Relaxed structures: P2/c ScTaO4(110) on Ia-3 Lu2O3(110)

2 cells of ScTaO4(110) on 1 of Lu2O3(110), with [1-1-1] along [1-1-1]; the film is strained by +0.4% and −2.8% in the plane and +1.2% along its normal. The learned potential PET-MAD placed the film on the substrate, for up to three pairs of terminations. DFT then relaxed up to 6 Å on each side of the interface, with the rest of the substrate held and the rest of the film rigid, and the same atoms of each slab alone.

The interface (40 Lu, 140 O, 20 Sc and 20 Ta atoms), relaxed in r2SCAN+rVV10:
220
Lattice="8.8676 0 0 -2.9559 8.3605 0 0 0 50.4" pbc="T T F"
O 4.967 0.748 7.23
O 5.231 7.742 7.231
Lu 1.667 4.94 7.303
O 3.803 4.956 7.308
O -0.438 5.33 7.398
Lu 4.214 2.812 7.495
Lu -1.708 7.018 7.516
O 1.951 2.932 7.572
O 6.278 3.157 7.623
Lu 7.052 1.133 7.675
Lu 4.241 6.384 8.809
O -0.742 8.266 8.84
O 1.949 6.173 8.97
O -0.464 2.188 9.125
Lu -1.437 4.136 9.06
Lu 1.444 8.334 9.143
O 6.373 6.112 9.238
Lu 1.635 1.945 9.441
O 6.568 0.085 9.501
O 3.904 2.103 9.485
O 3.954 5.439 10.823
Lu -1.287 7.152 10.802
O 6.369 3.146 10.851
O -0.446 5.077 10.944
Lu 7.564 1.327 11.014
Lu 1.678 5.506 11.036
O 1.973 3.367 11.104
O 0.82 0.745 11.2
O 0.807 7.6 11.187
Lu 4.249 3.291 11.251
O 3.788 8.356 12.525
Lu 7.194 4.319 12.605
O -2.252 6.504 12.61
O 3.659 1.77 12.76
Lu 1.478 2.09 12.845
Lu 4.434 6.27 12.845
O -0.704 2.41 12.93
O 2.252 6.037 13.08
Lu 1.674 8.222 13.085
O 5.079 4.185 13.164
Lu 7.586 0.906 14.415
O 2.123 3.41 14.491
O -0.832 4.946 14.499
O 0.971 0.819 14.576
Lu 4.238 2.858 14.655
Lu -1.674 7.038 14.655
O 0.449 7.459 14.734
O 5.463 1.048 14.819
O 4.941 7.134 14.811
Lu 1.282 5.364 14.895
O 5.208 4.094 16.145
O 7.896 2.046 16.23
Lu 1.282 2.229 16.225
O 2.507 6.411 16.38
Lu 4.434 0 16.465
O 3.405 1.95 16.55
Lu -1.478 4.18 16.465
Lu 4.63 6.132 16.705
O -1.985 6.315 16.7
O 0.703 4.267 16.785
Lu 4.63 2.997 18.035
O 0.971 1.226 18.119
O 0.449 7.312 18.111
O 5.463 0.901 18.196
Lu 7.586 1.322 18.275
Lu 1.674 5.503 18.275
O 6.744 3.414 18.431
O 3.788 4.951 18.439
O 4.941 7.541 18.354
Lu -1.674 7.454 18.515
O 0.853 4.178 19.782
Lu 4.233 0.139 19.863
O 3.647 2.332 19.856
O 6.639 5.928 19.978
Lu 1.471 2.094 20.078
Lu 4.447 6.26 20.099
O 2.255 6.598 20.188
O 8.169 1.862 20.299
Lu -1.275 4.027 20.325
O 2.12 0.007 20.404
Lu 1.689 5.103 21.689
O 5.159 7.54 21.704
O 5.02 0.792 21.78
O 3.914 4.989 21.805
Lu 4.192 2.857 21.887
Lu -1.633 7.005 21.864
O 6.339 3.267 22.004
O -0.443 5.179 22.033
Lu 7.162 1.133 22.066
O 1.914 2.914 22.098
O -0.584 8.134 23.381
O 2.041 6.2 23.592
Lu 4.299 6.304 23.582
O -0.587 2.122 23.721
Lu -1.395 4.14 23.698
O 3.735 8.316 23.734
O 6.465 6.127 23.843
Lu 4.552 0.006 23.88
Lu 1.562 1.768 23.942
O 3.791 2.139 23.94
O 3.763 4.581 24.884
O -0.204 5.309 24.986
O 0.663 0.282 25.248
Ta -1.217 7.055 25.233
Sc 7.521 0.829 25.352
Sc 1.755 5.149 25.36
Ta 4.625 2.977 25.523
O 5.452 1.18 25.573
O 6.366 3.716 25.596
O 0.497 7.786 25.748
O 1.543 3.047 25.751
O 4.436 7.128 25.876
O -1.763 6.486 26.959
O 8.161 1.846 27.1
O 3.872 2.47 27.136
O 2.309 5.908 27.124
Sc 4.061 0.393 27.48
Sc 6.976 4.503 27.541
Ta 1.083 2.483 27.56
Ta 4.082 6.641 27.622
O 1.935 0.824 27.791
O 0.126 4.374 27.794
O 4.906 4.931 27.766
O 6.029 0.104 27.941
O 6.285 2.873 28.699
O 2.229 3.584 28.748
O 0.462 7.108 28.685
O 5.298 7.784 28.682
Sc -1.561 7.524 28.933
Ta 7.253 1.271 28.969
Sc 4.244 3.366 29.035
Ta 1.334 5.452 28.965
O 0.122 2.047 29.453
O -1.813 5.51 29.549
O 3.097 6.146 29.491
O 4.089 1.351 29.568
O 6.744 0.698 30.681
O 0.832 4.878 30.681
O 1.857 0.033 30.787
O 4.813 4.214 30.787
Ta 3.586 0.803 31.289
Sc 0.615 2.885 31.294
Ta 6.542 4.984 31.289
Sc 3.571 7.065 31.294
O 7.441 3.341 31.525
O 1.53 7.521 31.525
O 2.625 2.656 31.555
O 5.581 6.836 31.555
O 0 1.221 32.429
O 4.816 1.904 32.402
O 2.956 5.401 32.429
O -1.096 6.084 32.402
Sc 6.826 1.679 32.66
Ta 3.857 3.76 32.666
Sc 0.915 5.859 32.66
Ta -2.055 7.94 32.666
O 2.629 0.347 33.17
O 5.585 4.528 33.17
O 0.698 3.865 33.275
O 3.654 8.045 33.275
O 3.339 3.192 34.389
O -2.572 7.373 34.389
O 7.32 2.528 34.495
O 1.409 6.708 34.495
Sc 3.122 1.2 35.002
Ta 0.182 3.298 34.997
Sc 6.078 5.38 35.002
Ta 3.137 7.478 34.997
O 1.081 1.655 35.234
O 4.037 5.836 35.234
O 5.133 0.97 35.263
O -0.779 5.151 35.263
O 7.323 0.218 36.111
O 5.463 3.715 36.138
O 1.411 4.399 36.111
O -0.448 7.895 36.138
Ta 6.364 2.074 36.374
Sc 3.422 4.173 36.368
Ta 0.453 6.255 36.374
Sc -2.49 8.353 36.368
O -0.775 2.842 36.878
O 2.18 7.022 36.878
O 3.205 2.179 36.983
O 6.161 6.359 36.983
O 5.84 1.47 38.077
O -0.072 5.651 38.077
O 0.98 0.849 38.2
O 3.936 5.03 38.2
Ta 2.695 1.624 38.702
Sc -0.292 3.664 38.712
Ta 5.651 5.804 38.702
Sc 2.664 7.845 38.712
O 1.717 3.464 38.999
O 6.511 4.143 38.95
O 4.673 7.645 38.999
O 0.6 8.323 38.95
O 7.982 1.993 39.811
O 3.951 2.733 39.779
O 2.07 6.174 39.811
O -1.96 6.913 39.779
Sc 5.942 2.408 40.031
Sc 0.03 6.588 40.031
Ta 0.052 0.374 40.089
Ta 3.008 4.554 40.089
O 5.552 0.466 40.678
O 1.733 1.252 40.651
O -0.36 4.646 40.678
O 4.689 5.432 40.651
O 2.594 4.028 41.809
O 5.549 8.209 41.809
O 6.426 2.92 41.908
O 0.515 7.1 41.908
Ta -1.112 4.092 42.311
Ta 1.844 8.272 42.311
Sc 2.034 2.256 42.412
Sc 4.99 6.436 42.412
O 3.739 1.297 43.038
O 6.695 5.477 43.038
O 0.275 3.09 43.099
O 3.231 7.271 43.099

The strained slab of P2/c ScTaO4(110) alone (80 O, 20 Sc and 20 Ta atoms), relaxed in r2SCAN+rVV10:
120
Lattice="8.8676 0 0 -2.9559 8.3605 0 0 0 32" pbc="T T F"
O 3.771 3.949 6.729
O -2.141 8.129 6.729
O 6.204 1.547 6.794
O 0.292 5.727 6.793
Sc 7.922 0.602 7.409
Sc 2.011 4.782 7.409
Ta 5.149 2.935 7.516
Ta -0.763 7.116 7.516
O 6.484 4.095 7.937
O 0.572 8.276 7.937
O 1.452 3.017 8.032
O 4.407 7.198 8.032
O 4.407 2.389 9.149
O -1.505 6.569 9.149
O 8.225 1.591 9.183
O 2.313 5.771 9.183
Sc 4.013 0.449 9.802
Ta 1.037 2.483 9.753
Sc 6.968 4.629 9.802
Ta 3.993 6.663 9.753
O 1.975 0.861 10.023
O 4.931 5.042 10.023
O 6 0.122 10.059
O 0.089 4.302 10.059
O 2.329 3.566 10.839
O 5.285 7.746 10.839
O 6.403 2.893 10.888
O 0.491 7.073 10.888
Ta 7.259 1.228 11.125
Sc 4.339 3.376 11.12
Ta 1.347 5.409 11.125
Sc -1.573 7.556 11.12
O 0.107 2.009 11.631
O 3.063 6.19 11.631
O 4.115 1.387 11.754
O -1.797 5.568 11.754
O 6.748 0.681 12.849
O 0.836 4.862 12.849
O 1.861 0.017 12.955
O 4.817 4.197 12.955
Ta 3.59 0.787 13.457
Sc 0.62 2.869 13.462
Ta 6.546 4.967 13.457
Sc 3.575 7.049 13.462
O 2.63 2.64 13.723
O 7.446 3.325 13.694
O 5.585 6.82 13.723
O 1.534 7.505 13.694
O 0.004 1.204 14.598
O 4.82 1.887 14.571
O 2.96 5.384 14.598
O -1.092 6.068 14.571
Sc 6.831 1.662 14.828
Ta 3.861 3.744 14.834
Sc 0.919 5.842 14.828
Ta -2.05 7.924 14.834
O 2.633 0.331 15.338
O 5.589 4.511 15.338
O 0.702 3.848 15.443
O 3.658 8.028 15.443
O 3.344 3.176 16.557
O -2.568 7.356 16.557
O 7.325 2.511 16.663
O 1.413 6.692 16.663
Sc 3.127 1.183 17.17
Ta 0.186 3.281 17.165
Sc 6.083 5.363 17.17
Ta 3.142 7.462 17.165
O 5.137 0.954 17.431
O 1.086 1.639 17.402
O -0.775 5.134 17.431
O 4.042 5.819 17.402
O 7.328 0.202 18.279
O 5.468 3.699 18.306
O 1.416 4.382 18.279
O -0.444 7.879 18.306
Ta 6.369 2.058 18.543
Sc 3.427 4.157 18.536
Ta 0.457 6.238 18.543
Sc -2.485 8.337 18.536
O -0.771 2.825 19.046
O 2.185 7.006 19.046
O 3.21 2.163 19.151
O 6.166 6.343 19.151
O 5.844 1.454 20.245
O -0.067 5.634 20.245
O 0.985 0.833 20.368
O 3.94 5.013 20.368
Ta 2.7 1.607 20.87
Sc -0.287 3.648 20.881
Ta 5.656 5.788 20.87
Sc 2.668 7.828 20.881
O 6.516 4.127 21.118
O 0.604 8.307 21.118
O 1.722 3.448 21.167
O 4.678 7.628 21.167
O 3.956 2.716 21.948
O -1.956 6.896 21.948
O 7.986 1.977 21.979
O 2.075 6.157 21.979
Sc 5.947 2.392 22.2
Sc 0.035 6.572 22.2
Ta 0.057 0.358 22.257
Ta 3.013 4.538 22.257
O 5.557 0.45 22.846
O 1.737 1.235 22.819
O -0.355 4.63 22.846
O 4.693 5.416 22.819
O 2.598 4.012 23.977
O 5.554 8.192 23.977
O 6.431 2.903 24.077
O 0.519 7.083 24.077
Ta -1.107 4.075 24.479
Ta 1.849 8.256 24.479
Sc 2.039 2.24 24.58
Sc 4.995 6.42 24.58
O 3.744 1.28 25.206
O 6.7 5.461 25.206
O 0.279 3.074 25.267
O 3.235 7.254 25.267

The interface (40 Lu, 140 O, 20 Sc and 20 Ta atoms), relaxed in r2SCAN+rVV10:
220
Lattice="8.8676 0 0 -2.9559 8.3605 0 0 0 50.4" pbc="T T F"
O 0.826 4.126 7.122
O 3.718 2.289 7.206
O 6.438 5.718 7.345
Lu 4.181 0.213 7.353
O 2.374 6.754 7.363
Lu 1.488 2.146 7.527
Lu 4.46 6.322 7.563
O 2.187 0.006 7.746
O 8.203 1.874 7.714
Lu -1.201 4.028 7.705
Lu 1.667 5.172 8.794
O 5.077 0.771 9.134
O 3.911 5.049 9.105
Lu -1.661 7.018 9.124
O 5.08 7.588 9.076
Lu 4.254 2.891 9.209
O 1.996 2.998 9.404
O 6.369 3.281 9.372
O -0.438 5.22 9.361
Lu 7.225 1.225 9.468
O -0.718 8.261 10.724
O 1.968 6.208 10.802
Lu 4.228 6.411 10.851
O -0.435 2.232 10.997
Lu -1.466 4.191 11.068
O 6.359 6.129 11.144
Lu 1.472 8.357 11.083
Lu 1.685 1.959 11.296
O 3.935 2.155 11.303
O 6.63 0.071 11.408
O 6.361 3.132 12.73
O 3.927 5.407 12.738
Lu -1.282 7.177 12.654
O -0.449 5.082 12.815
Lu 7.586 1.322 12.894
Lu 1.674 5.503 12.894
O 1.985 3.361 12.973
O 0.832 0.77 13.058
Lu 4.238 3.274 13.134
O 0.832 7.595 13.05
O 3.788 8.356 14.384
Lu 7.194 4.319 14.464
O -2.252 6.504 14.469
O 3.659 1.77 14.619
Lu 1.478 2.09 14.704
Lu 4.434 6.27 14.704
O -0.704 2.41 14.789
O 2.252 6.037 14.939
Lu 1.674 8.222 14.944
O 5.079 4.185 15.024
Lu 7.586 0.906 16.274
O 0.971 0.819 16.435
O 2.123 3.41 16.351
O -0.832 4.946 16.358
Lu 4.238 2.858 16.515
Lu -1.674 7.038 16.515
O 0.449 7.459 16.593
O 5.463 1.048 16.678
O 4.941 7.134 16.67
Lu 1.282 5.364 16.755
O 5.208 4.094 18.005
O 7.896 2.046 18.09
Lu 1.282 2.229 18.084
O 2.507 6.411 18.24
Lu 4.434 0 18.325
Lu -1.478 4.18 18.325
O 3.405 1.95 18.41
O 0.703 4.267 18.644
Lu 4.63 6.132 18.565
O -1.985 6.315 18.559
Lu 4.631 2.994 19.911
O 0.995 1.216 19.974
O 0.439 7.32 19.984
O 5.464 0.899 20.055
Lu 7.586 1.318 20.117
Lu 1.67 5.502 20.147
O 4.946 7.55 20.198
O 6.751 3.415 20.285
O 3.785 4.955 20.282
Lu -1.678 7.449 20.383
O 0.875 4.15 21.639
Lu 4.247 0.134 21.722
O 3.695 2.311 21.751
Lu 1.518 2.102 21.901
O 6.574 5.979 21.873
Lu 4.387 6.276 21.923
O 2.224 6.568 22.021
O 8.205 1.8 22.14
Lu -1.262 4.045 22.163
O 2.117 0.021 22.354
O 3.976 4.902 23.473
O 5.21 0.704 23.552
Lu 1.692 5.107 23.601
O -0.421 5.317 23.744
O 6.472 3.215 23.822
Lu -1.731 6.998 23.769
O 4.964 7.388 23.811
Lu 7.265 1.128 23.947
Lu 4.317 2.812 23.857
O 1.996 2.945 23.927
O 2.564 6.499 25.047
O -0.238 2.279 25.116
O 3.464 1.454 25.311
O 6.344 5.689 25.268
Ta 4.427 5.917 25.322
Sc -1.271 4.109 25.39
Sc 1.764 8.294 25.52
Ta 1.586 1.881 25.558
O -1.695 8.357 25.639
O 4.179 4.112 25.866
O 6.433 0.79 26
O 0.589 4.76 26.049
O 4.749 6.784 27.03
O 1.91 2.633 27.213
O 6.838 3.275 27.202
O 0.929 7.41 27.199
Sc -2.264 7.591 27.572
Sc 3.764 3.469 27.748
Ta 0.813 5.521 27.714
Ta 6.714 1.407 27.779
O -0.299 1.059 27.897
O 4.629 1.631 27.947
O -1.276 5.837 27.924
O 2.648 5.233 28.001
O 2.121 0.376 28.773
O 0.151 4.01 28.848
O 5.115 4.617 28.85
O 3.11 8.214 28.831
Ta 3.961 0.109 29.073
Sc 1.032 2.169 29.101
Ta 6.971 4.333 29.058
Sc 3.985 6.393 29.073
O 6.823 2.426 29.589
O 0.896 6.602 29.607
O 2.854 3.01 29.698
O 5.809 7.25 29.657
O 4.349 0.782 30.794
O -1.563 4.962 30.794
O 0.391 1.431 30.899
O 3.346 5.611 30.899
Sc 6.156 1.651 31.406
Ta 3.197 3.724 31.401
Sc 0.244 5.831 31.406
Ta -2.715 7.904 31.401
O 5.045 3.423 31.638
O -0.866 7.603 31.638
O 1.13 4.012 31.667
O 4.086 8.193 31.667
O 2.569 2.198 32.515
O 7.52 2.786 32.542
O 5.525 6.378 32.515
O 1.608 6.966 32.542
Sc 3.452 0.377 32.773
Ta 0.5 2.483 32.779
Sc 6.408 4.557 32.773
Ta 3.455 6.663 32.779
O 0.352 0.598 33.283
O 3.308 4.778 33.283
O 5.26 1.246 33.388
O -0.652 5.426 33.388
O 0.862 3.16 34.502
O 3.818 7.34 34.502
O 5.772 3.809 34.607
O -0.14 7.989 34.607
Ta 5.622 1.922 35.109
Sc 2.669 4.029 35.115
Ta -0.29 6.102 35.109
Sc 5.625 8.209 35.115
O 7.471 1.621 35.346
O 1.559 5.801 35.346
O 3.555 2.21 35.376
O 6.511 6.39 35.376
O 4.994 0.396 36.223
O -0.917 4.576 36.223
O 1.078 0.983 36.25
O 4.034 5.164 36.25
Ta 2.925 0.681 36.487
Sc -0.035 2.755 36.481
Ta 5.881 4.861 36.487
Sc 2.921 6.935 36.481
O 5.733 2.976 36.991
O -0.179 7.156 36.991
O 1.773 3.624 37.096
O 4.729 7.804 37.096
O 3.319 1.377 38.19
O 6.275 5.557 38.19
O -0.671 1.985 38.313
O 2.285 6.166 38.313
Ta 8.038 0.11 38.814
Sc 5.119 2.246 38.825
Ta 2.126 4.29 38.814
Sc -0.793 6.426 38.825
O 5.977 0.419 39.111
O 3.979 4.033 39.063
O 0.065 4.599 39.111
O -1.932 8.213 39.063
O 1.5 2.736 39.892
O 6.496 3.363 39.923
O 4.456 6.917 39.892
O 0.585 7.543 39.923
Sc 2.469 0.968 40.144
Sc 5.425 5.148 40.144
Ta -0.532 3.018 40.201
Ta 2.424 7.199 40.201
O 8.068 1.141 40.764
O 4.17 1.982 40.791
O 2.156 5.322 40.764
O -1.742 6.163 40.791
O -0.174 3.584 41.922
O 2.781 7.765 41.922
O 2.148 0.341 42.021
O 5.104 4.521 42.021
Ta 4.442 2.877 42.424
Ta -1.469 7.057 42.424
Sc 7.222 0.522 42.525
Sc 1.31 4.702 42.525
O 5.849 1.903 43.212
O 2.783 3.415 43.151
O -0.063 6.084 43.212
O 5.739 7.595 43.151
